Relaxed structures from a DFT study of one V atom on free-standing monolayer 1H-MoS2 with one S vacancy in the upper face

They can include metastable forms and reference structures, such as a clean host or a free molecule. Learned potentials proposed many of the starting structures, and made any amorphous part.

A slab (Mo27S53V, net moment 3 μB), relaxed in r2SCAN+rVV10:
81
Lattice="14.2758 8.2421 0 -14.2758 8.2421 0 0 0 17" pbc="T T F"
S -2.188 13.388 6.5
S 11.019 8.298 6.923
S -1.598 2.776 7.031
S 1.645 2.86 7.043
S 9.264 5.432 7.007
S 0.13 0.114 7.075
S -4.79 2.775 7.112
S -3.187 5.489 7.143
S -0.005 5.508 7.124
S 3.169 5.535 7.149
S 6.259 5.479 7.148
S -1.609 8.211 7.129
S 1.591 8.243 7.145
S 7.857 8.253 7.101
S -3.297 10.834 7.057
S 0.054 10.95 7.067
S -9.466 5.496 7.215
S -6.345 5.49 7.194
S -10.987 8.24 7.182
S -7.93 8.228 7.225
S -4.803 8.191 7.177
S 4.738 8.26 7.161
S -6.424 10.928 7.151
S -9.518 10.981 7.192
S 3.176 11.021 7.188
S 6.326 11.007 7.184
S 1.559 13.857 7.421
V -0.637 14.504 7.529
Mo 10.953 6.387 8.368
Mo 12.691 9.126 8.465
Mo -1.644 11.838 8.461
Mo 1.696 1.062 8.62
Mo 0.005 3.639 8.634
Mo 9.504 9.146 8.602
Mo -4.814 11.882 8.625
Mo -3.158 3.63 8.658
Mo 3.175 3.716 8.707
Mo 6.324 3.666 8.731
Mo -4.748 6.379 8.741
Mo -1.593 6.391 8.692
Mo 1.572 6.416 8.701
Mo 4.73 6.431 8.724
Mo 7.862 6.409 8.657
Mo -3.204 9.114 8.693
Mo -0.023 9.154 8.667
Mo 3.164 9.166 8.721
Mo 6.332 9.16 8.712
Mo 1.567 11.869 8.749
Mo 7.94 11.892 8.727
Mo -10.963 6.397 8.832
Mo -7.894 6.397 8.785
Mo -6.349 9.139 8.757
Mo -9.499 9.171 8.78
Mo 4.766 11.914 8.769
Mo 0.649 15.337 9.276
S -1.439 13.913 9.649
S 11.168 8.142 10.03
S -1.541 2.589 10.141
S 9.551 5.516 10.113
S -3.158 11.034 10.146
S 1.564 2.775 10.238
S -0.016 5.451 10.228
S -1.59 8.23 10.243
S 7.963 8.234 10.216
S 9.559 10.925 10.22
S -0.115 11.023 10.175
S 4.745 2.79 10.302
S -3.138 5.43 10.258
S -6.297 5.456 10.317
S 3.146 5.527 10.282
S 6.334 5.514 10.27
S -7.916 8.248 10.342
S -4.741 8.223 10.299
S -11.178 8.276 10.322
S 1.546 8.252 10.252
S 4.75 8.255 10.281
S -6.329 11.011 10.268
S 3.148 10.965 10.298
S 6.365 10.965 10.295
S -9.424 5.47 10.378
S 1.758 13.66 10.5

A slab (Mo27S53V, net moment 3 μB), relaxed in r2SCAN+rVV10:
81
Lattice="14.2758 8.2421 0 -14.2758 8.2421 0 0 0 17" pbc="T T F"
S 14.261 8.234 6.748
S -1.591 2.81 6.823
S 11.023 8.208 6.818
S -1.657 13.685 6.817
S 1.639 13.702 6.823
S 1.579 2.741 6.888
S 4.742 2.738 6.945
S -6.348 5.487 6.948
S -3.188 5.501 6.934
S -0.005 5.518 6.92
S 3.159 5.483 6.95
S 9.463 5.464 6.911
S -11.112 8.24 6.888
S -7.948 8.238 6.949
S -1.603 8.245 6.946
S 1.578 8.244 6.948
S 7.91 8.239 6.942
S -3.186 10.973 6.942
S -0.018 10.98 6.923
S 3.17 10.974 6.933
S 6.339 10.974 6.946
S 9.5 10.98 6.924
S 4.776 13.722 6.92
S 6.316 5.483 6.953
S -4.775 8.237 6.959
S 4.746 8.231 6.959
S -6.37 10.971 6.953
Mo 12.664 9.135 8.27
Mo -0.033 14.642 8.268
Mo 1.504 0.868 8.395
Mo -0.003 3.651 8.434
Mo 11.088 6.402 8.407
Mo 3.16 14.657 8.434
Mo -3.171 3.642 8.456
Mo 3.143 3.634 8.49
Mo 6.323 3.651 8.509
Mo -7.942 6.401 8.497
Mo -4.765 6.399 8.507
Mo -1.595 6.405 8.49
Mo 1.572 6.406 8.497
Mo 4.738 6.398 8.514
Mo 7.916 6.402 8.493
Mo -9.557 9.148 8.489
Mo -6.366 9.147 8.514
Mo 6.337 9.149 8.51
Mo 9.531 9.147 8.469
Mo -3.184 9.156 8.51
Mo -0.014 9.161 8.498
Mo 3.159 9.159 8.507
Mo -4.774 11.897 8.493
Mo -1.589 11.924 8.469
Mo 1.568 11.918 8.456
Mo 4.749 11.901 8.49
Mo 7.927 11.892 8.498
S -1.539 2.635 9.946
S 1.512 13.835 9.945
S 1.509 2.655 10.004
S -3.167 5.457 10.041
S -0.013 5.461 10.028
S 9.532 5.504 10.018
S -11.221 8.222 10.004
S 7.951 8.237 10.046
S 11.231 8.21 9.991
S -3.167 11.01 10.046
S -0.006 11.015 10.031
S 3.142 11.014 10.041
S 9.536 10.972 10.031
S 4.722 13.743 10.028
S -1.55 13.865 9.991
S 4.722 2.727 10.055
S -6.355 5.482 10.058
S 3.141 5.465 10.057
S 6.334 5.487 10.063
S -7.973 8.231 10.057
S -4.771 8.232 10.066
S -1.594 8.235 10.057
S 1.569 8.24 10.058
S 4.743 8.237 10.066
S -6.357 10.985 10.063
S 6.334 10.988 10.057
V -0.456 16.213 10.252

A slab (Mo27S53V, net moment 1 μB), relaxed in r2SCAN+rVV10:
81
Lattice="14.2758 8.2421 0 -14.2758 8.2421 0 0 0 17" pbc="T T F"
V -1.623 0.953 6.198
S -14.223 8.229 7.543
S -1.556 2.832 7.554
S 1.64 2.817 7.572
S 0.024 5.553 7.647
S 11.059 8.199 7.553
S -11.075 8.269 7.608
S -4.783 13.711 7.646
S -1.604 13.681 7.572
S 1.59 13.725 7.609
S -4.757 2.763 7.657
S 4.782 2.768 7.665
S -9.513 5.509 7.665
S -6.341 5.509 7.684
S -3.172 5.516 7.672
S 3.199 5.534 7.671
S 6.35 5.51 7.68
S -4.758 8.245 7.692
S -7.922 8.251 7.676
S -1.582 8.255 7.681
S 1.604 8.271 7.682
S 4.77 8.265 7.692
S 7.927 8.256 7.672
S -6.346 10.984 7.682
S -3.178 10.972 7.671
S 0.009 10.984 7.665
S 3.183 11.002 7.676
S 6.349 11.004 7.684
Mo -1.495 0.878 9.12
Mo 1.556 1.002 9.075
Mo -0.077 14.662 9.077
Mo -6.332 3.672 9.23
Mo -3.153 3.654 9.195
Mo 0.047 3.682 9.157
Mo 3.182 3.683 9.202
Mo 6.352 3.675 9.235
Mo -11.132 6.444 9.179
Mo -7.937 6.424 9.232
Mo -4.751 6.413 9.242
Mo -1.572 6.416 9.224
Mo 1.604 6.434 9.226
Mo 4.773 6.431 9.242
Mo 7.947 6.421 9.223
Mo -9.525 9.175 9.208
Mo -6.347 9.16 9.245
Mo -3.168 9.161 9.242
Mo 0.007 9.171 9.235
Mo 3.183 9.184 9.245
Mo 6.361 9.175 9.242
Mo 9.549 9.171 9.195
Mo -4.755 11.903 9.225
Mo -1.584 11.912 9.202
Mo 1.582 11.929 9.208
Mo 4.759 11.929 9.233
Mo -3.152 14.628 9.156
S -1.49 2.665 10.692
S 1.555 2.711 10.731
S 11.236 8.224 10.692
S -11.217 8.287 10.701
S -1.557 13.808 10.731
S 1.505 13.839 10.701
S -4.719 2.741 10.766
S 4.748 2.755 10.774
S -9.557 5.535 10.767
S -6.345 5.5 10.792
S -3.147 5.468 10.777
S 0.019 5.48 10.759
S 3.178 5.497 10.784
S 6.365 5.51 10.791
S -4.755 8.243 10.802
S -1.575 8.242 10.792
S -7.959 8.253 10.789
S 1.595 8.258 10.794
S 4.774 8.264 10.802
S 7.981 8.258 10.777
S -6.34 10.999 10.794
S -3.157 11.009 10.784
S 0.003 11.02 10.775
S 3.164 11.033 10.789
S 6.355 11.012 10.792
S -4.722 13.753 10.758
